Relaxed structures: amorphous W50Zn30N20

A learned potential made each cell by melting and quenching, and DFT then relaxed it at 0 K.

A cell of the glass, with its volume free (20 N, 50 W and 30 Zn atoms), relaxed in r2SCAN:
100
Lattice="11.3962 0 0 0 11.3962 0 0 0 11.3962" pbc="T T T"
W 2.563 10.358 0.033
N 8.87 0.186 0.068
Zn 9.349 7.149 0.295
W 8.418 2.124 0.609
N 0.199 4.289 0.554
N 1.279 6.89 0.592
W 0.449 8.694 0.742
W 7.179 8.731 0.719
Zn 5.722 2.082 0.784
W 10.939 2.56 0.932
Zn 8.98 4.729 1.127
Zn 3.186 1.503 1.281
W 5.095 10.963 1.345
N 1.223 10.445 1.484
W 6.634 6.261 1.697
Zn 3.237 3.898 1.838
Zn 11.088 5.9 1.787
W 4.665 8.432 1.797
N 4.594 6.31 1.943
Zn 9.549 9.129 1.939
W 7.846 11.127 1.866
W 2.597 6.749 2.135
Zn 7.12 3.5 2.407
N 0.092 1.669 2.561
W 2.417 9.467 2.852
W 11.354 11.026 2.866
N 6.112 0.12 2.987
W 8.891 6.769 3.041
Zn 9.168 1.732 3.199
N 1.046 6.445 3.513
W 7.127 8.676 3.48
W 4.872 5.027 3.659
W 11.273 8.133 3.696
Zn 2.988 0.787 3.884
W 4.825 10.177 4.056
N 6.501 3.943 4.151
Zn 2.287 4.748 4.211
W 9.284 10.061 4.33
W 0.626 2.059 4.399
N 0.367 3.901 4.428
W 7.186 0.224 4.589
N 9.014 5.368 4.605
Zn 4.958 7.532 4.574
W 10.961 5.666 4.778
W 7.05 5.883 4.825
N 2.8 9.586 4.827
W 2.118 7.603 4.963
W 0.9 10.421 5.056
Zn 9.297 3.375 5.2
Zn 3.343 2.81 5.404
Zn 8.997 7.759 5.599
W 9.852 0.813 5.672
W 4.871 0.663 6.021
N 0.386 0.816 6.032
N 6.606 1.709 5.956
W 5.817 3.626 5.99
W 6.678 9.42 6.144
Zn 3.999 5.857 6.38
W 4.022 9.189 6.441
Zn 11.313 8 6.601
Zn 1.461 5.525 6.738
N 6.732 5.218 6.759
W 2.047 0.935 7.023
Zn 9.338 9.825 7.034
N 3.636 11.014 7.178
W 7.638 0.696 7.423
Zn 10.363 5.349 7.399
Zn 7.432 7.036 7.447
Zn 10.079 2.821 7.521
Zn 2.29 7.652 7.728
N 5.71 3.122 7.916
W 3.731 3.009 8.118
N 1.191 10.766 8.204
Zn 0.98 3.646 8.408
W 5.448 10.89 8.379
W 4.969 7.782 8.539
W 5.77 5.068 8.624
Zn 9.988 0.099 8.697
W 2.981 9.91 8.816
N 2.678 1.553 8.94
W 3.072 5.387 9.003
Zn 9.635 7.51 8.965
W 7.479 9.28 8.982
Zn 0.506 6.49 9.165
Zn 8.81 4.903 9.368
W 6.261 2.26 9.544
Zn 8.834 2.281 9.469
W 0.335 9.326 9.472
W 1.226 0.576 9.842
W 4.149 0.837 10.228
W 7.172 6.916 10.166
W 2.544 7.762 10.479
W 5.016 9.262 10.601
W 6.961 11.305 10.681
Zn 4.131 3.643 10.799
W 9.433 9.787 10.811
N 0.088 1.528 10.946
W 6.757 4.389 11.164
W 4.645 6.256 11.184
W 1.818 5.095 11.335

A cell of the glass, with its volume free (20 N, 50 W and 30 Zn atoms), relaxed in r2SCAN:
100
Lattice="11.2484 0 0 0 11.2484 0 0 0 11.2484" pbc="T T T"
Zn 5.576 8.422 0.219
N 0.131 10.51 0.182
Zn 8.48 1.366 0.37
W 10.906 8.493 0.665
Zn 1.225 3.171 0.765
Zn 9.928 3.657 0.769
Zn 6.627 4.259 0.769
Zn 3.965 2.766 0.937
Zn 8.684 5.837 0.856
W 4.581 10.934 0.986
W 10.906 0.993 1.208
W 4.066 5.532 1.29
W 1.781 10.304 1.33
N 9.404 9.403 1.64
W 0.516 5.704 1.672
W 7.652 10.393 1.791
Zn 3.721 8.287 1.948
W 6.342 1.669 1.996
Zn 6.405 6.687 1.96
N 10.028 6.684 2.164
N 3.012 0.133 2.392
N 2.399 5.708 2.411
Zn 8.232 3.756 2.6
Zn 1.284 8.265 2.812
W 8.797 7.93 2.904
W 1.261 1.175 3.129
W 2.529 3.726 3.079
W 5.491 3.985 3.149
W 9.217 1.313 3.175
W 4.094 1.509 3.245
W 11.001 3.455 3.16
Zn 5.398 9.618 3.187
W 10.543 10.29 3.197
N 7.336 0.467 3.263
W 4.062 6.227 3.844
N 7.388 7.229 4.013
N 7.122 4.601 4.109
Zn 10.186 5.852 4.152
N 8.724 9.498 4.294
W 1.588 6.007 4.375
W 3.294 8.526 4.706
Zn 0.059 8.225 4.937
W 7.075 10.554 5.048
W 6.426 6.059 5.125
W 8.792 3.762 5.241
N 4.868 7.542 5.211
W 10.847 1.497 5.349
Zn 3.677 4.125 5.408
Zn 2.503 1.885 5.513
W 0.615 3.896 5.488
Zn 1.266 10.564 5.489
Zn 4.162 10.906 5.516
W 5.355 1.959 5.584
N 7.123 2.719 5.591
W 8.538 7.861 5.713
W 9.814 10.34 5.781
W 8.252 1.204 6.318
Zn 1.612 7.293 6.601
W 5.606 8.884 6.64
W 10.37 6.332 6.799
N 6.927 7.326 6.832
Zn 4.884 5.315 7.184
Zn 2.866 9.226 7.198
Zn 2.279 5.009 7.346
W 6.854 3.267 7.556
W 9.874 3.444 7.556
W 10.935 8.783 7.665
W 2.294 0.392 7.806
W 5.746 0.473 7.77
W 4.01 2.79 7.781
W 7.783 5.722 7.764
W 10.805 0.518 7.942
Zn 1.174 2.795 7.9
Zn 8.181 9.976 7.897
N 6.19 9.75 8.531
N 9.733 5.259 8.578
W 8.275 1.373 8.889
Zn 4.99 7.164 9.118
Zn 2.382 7.595 9.124
N 1.821 5.682 9.249
W 4.331 9.681 9.306
W 5.59 4.664 9.506
W 9.803 7.139 9.568
N 11.062 8.809 9.73
W 1.473 10.105 9.751
W 3.88 0.925 9.854
N 4.438 2.926 9.925
W 8.32 4.14 9.855
Zn 10.396 2.33 10.025
W 2.79 4.175 10.043
W 0.121 5.05 10.012
Zn 1.391 1.633 10.115
W 9.889 10.557 10.073
Zn 7.2 6.612 10.237
W 6.279 2.159 10.368
W 6.697 10.835 10.439
N 4.158 5.531 10.62
Zn 8.14 8.694 10.91
N 3.123 10.43 10.858
N 11.23 6.622 11.168

A cell of the glass, with its volume free (20 N, 50 W and 30 Zn atoms), relaxed in r2SCAN:
100
Lattice="11.3002 0 0 0 11.3002 0 0 0 11.3002" pbc="T T T"
W 5.104 0.345 0.126
N 7.499 7.327 0.126
Zn 2.208 7.948 0.284
W 8.315 9.195 0.331
W 8.281 1.288 0.439
W 3.062 2.265 0.361
Zn 1.373 4.818 0.614
Zn 4.11 4.816 0.551
N 1.06 2.074 0.717
Zn 11.071 7.053 0.729
N 6.296 9.681 0.732
W 10.452 2.744 0.854
W 0.557 9.859 0.884
Zn 4.443 7.177 1.049
W 8.403 5.901 1.198
W 5.795 2.805 1.326
N 9.887 9.843 1.319
N 6.987 4.492 1.372
N 6.539 0.962 1.518
Zn 3.258 9.665 1.865
W 6.783 8.115 2.056
N 9.021 1.874 2.3
N 0.976 11.2 2.255
W 10.203 0.243 2.442
Zn 3.758 0.808 2.502
W 5.843 10.602 2.633
W 1.263 1.862 2.711
W 5.709 5.493 2.683
W 3.499 3.479 2.761
W 9.682 8.39 2.785
Zn 1.271 4.704 3.032
W 10.258 5.761 3.05
Zn 1.113 7.78 3.07
Zn 7.892 4.13 3.411
W 10.3 3.102 3.549
Zn 3.22 6.139 3.472
Zn 4.448 8.325 3.489
N 7.96 8.607 3.698
Zn 5.495 2.239 4.116
W 1.48 10.507 4.079
N 7.058 11.182 4.076
W 7.843 6.627 4.227
W 8.368 1.508 4.373
Zn 9.722 10.213 4.648
W 2.885 1.767 4.865
W 4.117 10.686 4.866
Zn 5.268 6.638 5.028
W 6.613 9.201 5.015
W 11.223 0.983 5.186
Zn 3.914 4.355 5.215
W 0.862 3.443 5.322
W 10.663 7.722 5.253
Zn 2.539 8.427 5.543
W 1.338 5.988 5.577
W 9.697 5.214 5.668
W 7.21 3.372 5.804
W 6.603 0.389 6.119
N 8.987 7.176 6.113
N 7.999 10.006 6.245
W 9.588 2.773 6.584
Zn 0.168 9.935 6.588
N 5.255 10.042 6.631
W 4.68 2.063 6.742
Zn 2.369 11.271 6.754
W 9.13 0.149 6.948
W 7.255 6.474 6.882
N 5.21 6.377 7.033
W 2.569 3.505 7.363
W 3.267 6.161 7.35
Zn 5.431 4.393 7.607
Zn 9.334 8.824 7.643
W 0.527 1.746 7.7
Zn 1.088 7.764 7.655
W 5.336 8.349 7.682
W 11.281 4.908 7.751
W 8.342 4.567 8.244
W 7.33 1.778 8.385
W 5.033 11.271 8.377
N 6.996 7.874 8.508
N 9.84 5.858 8.837
Zn 1.572 10.048 8.795
W 2.858 1.304 9.087
N 6.778 3.755 9.196
W 9.894 2.337 9.394
W 9.593 11.05 9.471
Zn 3.309 4.656 9.606
W 8.427 7.166 9.64
Zn 1.045 3.485 9.749
Zn 3.699 7.286 9.714
Zn 10.817 8.288 9.724
N 6.139 0.862 9.764
Zn 1.293 6.313 9.766
W 5.16 2.697 9.925
N 11.229 10.239 10.249
Zn 5.123 9.184 10.311
W 0.653 0.805 10.549
W 10.11 4.903 10.63
N 8.215 10.914 10.703
W 7.729 3.711 10.931
Zn 2.871 10.541 10.895

A cell of the glass, with its volume free (20 N, 50 W and 30 Zn atoms), relaxed in r2SCAN:
100
Lattice="11.1936 0 0 0 11.1936 0 0 0 11.1936" pbc="T T T"
W 9.535 10.507 0.032
W 1.03 2.96 0.194
W 3.719 1.858 0.304
N 5.743 1.175 0.602
W 10.958 5.435 0.562
Zn 3.945 6.998 0.906
W 8.272 8.173 0.992
N 4.698 4.738 1.146
Zn 9.791 2.878 1.417
Zn 2.414 8.802 1.474
N 2.101 1.835 1.64
W 5.69 3.05 1.707
N 9.826 0.244 1.758
W 6.283 6.043 1.823
W 10.935 8.019 1.792
W 0.648 0.349 1.893
W 5.599 8.818 1.978
Zn 1.802 6.126 2.138
W 5.204 0.198 2.21
W 3.097 3.672 2.349
N 7.427 4.273 2.28
W 8.845 5.685 2.3
N 0.919 9.701 2.378
W 8.056 10.701 2.444
N 9.246 9.011 2.639
W 0.395 3.851 3.04
N 6.741 0.923 3.25
W 7.837 2.666 3.326
W 2.973 1.27 3.549
Zn 3.48 9.889 3.541
Zn 4.085 7.258 3.561
W 7.727 8.249 3.632
W 10.021 1.077 3.702
W 1.32 8.306 3.907
W 10.993 6.162 3.998
N 9.052 6.716 4.008
N 2.076 3.066 4.071
Zn 5.057 4.652 4.138
Zn 2.457 5.634 4.44
W 5.39 1.868 4.585
Zn 5.513 9.128 4.698
Zn 9.727 3.715 4.874
N 11.083 9.396 4.853
W 1.275 10.96 4.877
W 7.486 0.005 5.058
Zn 6.245 6.526 5.185
W 0.753 2.261 5.37
Zn 7.169 3.965 5.516
W 3.392 3.213 5.723
W 8.798 6.919 5.955
Zn 2.908 9.142 5.972
W 9.846 10.497 5.957
N 10.688 6.167 6.181
W 0.262 7.982 6.245
W 8.659 1.831 6.374
W 0.835 4.789 6.377
Zn 5.25 10.74 6.533
W 7.378 8.95 6.588
W 2.986 0.866 6.755
Zn 3.164 5.882 6.821
Zn 4.83 7.849 6.857
Zn 5.304 4.656 7.053
W 6.181 1.981 7.295
N 8.356 5.611 7.31
N 9.667 0.512 7.644
Zn 0.844 10.538 7.578
Zn 10.263 3.422 7.656
Zn 1.727 2.857 7.841
Zn 10.003 8.879 8.111
W 7.708 11.174 8.244
W 7.639 4.049 8.281
W 6.818 6.676 8.255
Zn 1.532 7.116 8.254
W 10.031 6.065 8.415
Zn 2.952 9.294 8.49
Zn 5.75 9.204 8.737
Zn 4.795 0.256 8.967
W 4.18 2.909 8.991
Zn 0.951 4.835 9.24
W 4.138 6.838 9.246
N 3.997 4.838 9.351
W 2.053 0.766 9.485
W 10.246 1.086 9.475
N 0.724 2.27 9.489
Zn 8.134 8.659 9.471
Zn 9.754 3.662 10.14
N 8.258 0.667 10.201
W 6.41 2.181 10.243
Zn 0.898 9.572 10.203
N 7.58 3.872 10.293
Zn 10.29 7.806 10.418
W 5.735 4.825 10.532
W 8.256 5.866 10.6
N 3.421 0.034 10.846
W 1.662 7.092 10.815
W 6.149 7.596 10.755
N 0.352 0.24 10.945
W 4.107 9.438 10.891
W 2.854 4.763 11.105
W 6.794 10.455 11.05

A cell of the glass, with its volume free (20 N, 50 W and 30 Zn atoms), relaxed in r2SCAN:
100
Lattice="11.2823 0 0 0 11.2823 0 0 0 11.2823" pbc="T T T"
W 1.551 6.223 0.103
Zn 8.746 8.143 0.092
W 1.149 10.952 0.207
N 4.913 0.294 0.54
Zn 8.895 2.551 0.507
W 9.6 5.267 0.492
W 9.549 10.899 0.635
W 5.388 3.79 0.704
W 6.887 10.639 0.725
W 3.353 1.68 0.798
W 6.803 5.958 0.776
N 5.204 7.216 0.79
W 3.278 8.236 0.797
W 11.214 8.311 1.319
W 11.206 1.721 1.475
W 2.097 3.859 1.801
W 4.079 5.819 1.778
Zn 6.484 8.372 1.925
W 4.19 10.451 1.994
W 6.024 1.456 2.054
Zn 0.084 5.888 2.335
W 8.753 6.709 2.515
Zn 1.823 9.655 2.531
W 8.764 9.492 2.57
W 7.367 3.775 2.731
W 8.493 1.059 2.793
W 9.906 3.718 2.773
W 2.023 1.094 2.936
N 0.785 2.933 2.986
Zn 1.944 7.275 3.144
W 11 10.83 3.109
W 4.441 3.305 3.255
N 2.908 4.826 3.292
Zn 6.318 6.112 3.44
Zn 4.39 8.181 3.371
W 6.226 10.346 3.697
Zn 4.289 0.907 4.114
W 10.546 7.661 4.321
W 4.015 5.833 4.55
W 7.551 8.192 4.518
W 0.036 2.198 4.747
Zn 3.056 10.004 4.662
W 6.788 1.416 4.827
N 10.193 3.988 4.808
W 8.682 5.485 4.907
N 10.921 0.21 5.021
W 6.291 4.067 5.137
W 9.359 10.091 5.167
N 4.196 3.94 5.302
Zn 2.686 2.553 5.44
N 0.753 6.592 5.419
Zn 4.93 8.521 5.782
W 8.858 2.784 5.868
N 8.267 0.488 5.99
Zn 1.655 0.243 6.061
N 10.37 8.668 6.147
Zn 6.395 6.582 6.212
W 2.476 7.072 6.196
W 10.887 5.247 6.307
W 4.796 11.163 6.403
W 7.149 10.147 6.553
W 10.126 0.676 6.921
Zn 5.599 2.446 7.033
W 8.829 7.688 6.988
Zn 4.837 4.932 7.278
W 7.782 4.675 7.376
W 3.017 9.387 7.438
W 0.496 2.541 7.494
N 3.028 5.814 7.553
Zn 0.468 8.725 7.553
N 10.751 6.433 7.875
Zn 3.076 1.868 7.968
N 8 9.076 8.109
N 4.053 11.24 8.267
Zn 2.13 4.295 8.356
Zn 8.135 2.335 8.507
Zn 1.114 11.111 8.471
Zn 6.05 0.634 8.573
N 9.12 0.584 8.602
W 10.043 4.589 8.751
N 10.806 2.854 9.244
W 3.277 6.843 9.231
N 3.836 8.767 9.162
Zn 5.092 3.104 9.372
Zn 5.681 5.613 9.542
Zn 8.039 6.584 9.518
W 8.02 10.504 9.48
W 10.807 7.06 9.688
W 10.609 0.987 9.925
W 1.745 8.764 9.964
Zn 10.544 9.564 9.982
N 6.06 10.041 10.083
W 3.95 10.655 10.121
Zn 7.655 4.139 10.229
W 5.448 8.18 10.384
N 11.171 5.289 10.522
N 2.61 0.754 10.563
Zn 3.274 4.373 10.644
Zn 6.782 1.736 10.712
Zn 0.884 3.307 10.771

A cell of the glass, with its volume free (20 N, 50 W and 30 Zn atoms), relaxed in r2SCAN:
100
Lattice="11.1568 0 0 0 11.1568 0 0 0 11.1568" pbc="T T T"
W 6.33 2.575 0.143
W 0.425 6.04 0.134
Zn 8.87 6.537 0.359
Zn 9.944 1.937 0.491
N 4.165 5.65 0.5
N 0.255 9.37 0.454
N 1.113 0.515 0.623
N 6.86 0.737 0.61
N 4.44 2.421 0.705
W 4.798 0.265 0.838
Zn 0.899 3.696 1.013
W 2.843 7.204 1.115
W 2.598 1.755 1.173
Zn 7.36 4.714 1.217
W 2.231 9.892 1.16
W 5.766 6.865 1.319
Zn 9.79 4.498 1.648
W 8.28 8.707 1.57
W 11.122 7.914 1.769
W 4.593 4.178 1.938
W 10.848 10.847 1.955
W 8.04 0.109 2.095
W 4.772 9.073 2.313
N 6.777 9.693 2.592
N 8.768 1.937 2.654
N 6.313 3.371 2.717
N 5.292 0.851 2.821
Zn 1.08 5.667 2.819
W 10.807 2.457 3
W 8.551 6.447 3.005
N 1.628 10.561 2.992
N 3.021 5.023 3.182
W 2.457 3.128 3.34
W 3.527 0.089 3.534
W 4.034 6.706 3.555
W 1.918 8.639 3.611
W 8.081 3.392 3.85
Zn 9.691 9.075 3.789
W 6.134 5.193 3.876
W 6.793 8.004 3.983
W 5.284 2.343 4.189
W 6.375 10.887 4.239
W 0.8 0.727 4.288
Zn 10.371 4.69 4.336
W 9.145 0.821 4.389
Zn 11.025 7.093 4.65
N 7.231 1.605 4.924
W 4.503 9.088 5.087
W 8.228 5.85 5.519
Zn 2.88 1.942 5.618
Zn 3.958 4.454 5.573
Zn 8.354 9.87 5.642
Zn 0.684 3.09 5.652
Zn 2.818 7.346 5.812
Zn 10.89 9.962 5.827
Zn 2.203 10.215 6.025
Zn 4.604 0.312 6.103
Zn 1.489 5.417 6.11
W 5.533 6.775 6.145
Zn 6.508 3.956 6.281
Zn 10.403 1.181 6.677
Zn 8.875 3.26 6.692
W 9.431 7.917 6.794
W 7.313 0.88 6.899
Zn 10.337 5.446 6.897
W 6.258 9.471 7.051
Zn 4.762 2.548 7.19
W 0.798 8.017 7.29
Zn 3.584 8.945 7.779
Zn 2.312 0.946 7.934
W 2.43 3.702 7.959
W 7.376 6.45 8.003
N 5.374 6.018 8.059
W 3.427 6.086 8.079
Zn 10.973 3.379 8.202
W 9.04 10.137 8.247
N 10.6 0.188 8.39
W 4.972 0.241 8.619
N 8.672 7.964 8.649
Zn 0.778 5.747 8.692
W 6.809 2.839 8.896
N 7.414 4.818 9.141
N 0.893 9.059 9.064
N 5.919 9.515 9.063
W 9.224 1.65 9.156
W 3.976 2.394 9.752
W 10.429 7.984 9.772
N 10.064 5.888 9.912
W 2.243 7.775 9.852
W 7.046 11.119 9.911
Zn 1.19 2.404 9.987
W 5.455 5.313 9.979
Zn 2.922 10.878 9.971
W 9.007 4.107 10.139
W 0.352 10.762 10.066
W 7.441 8.459 10.206
W 2.736 4.913 10.397
N 5.842 7.248 10.479
W 4.627 8.956 10.592
Zn 9.209 10.438 10.997
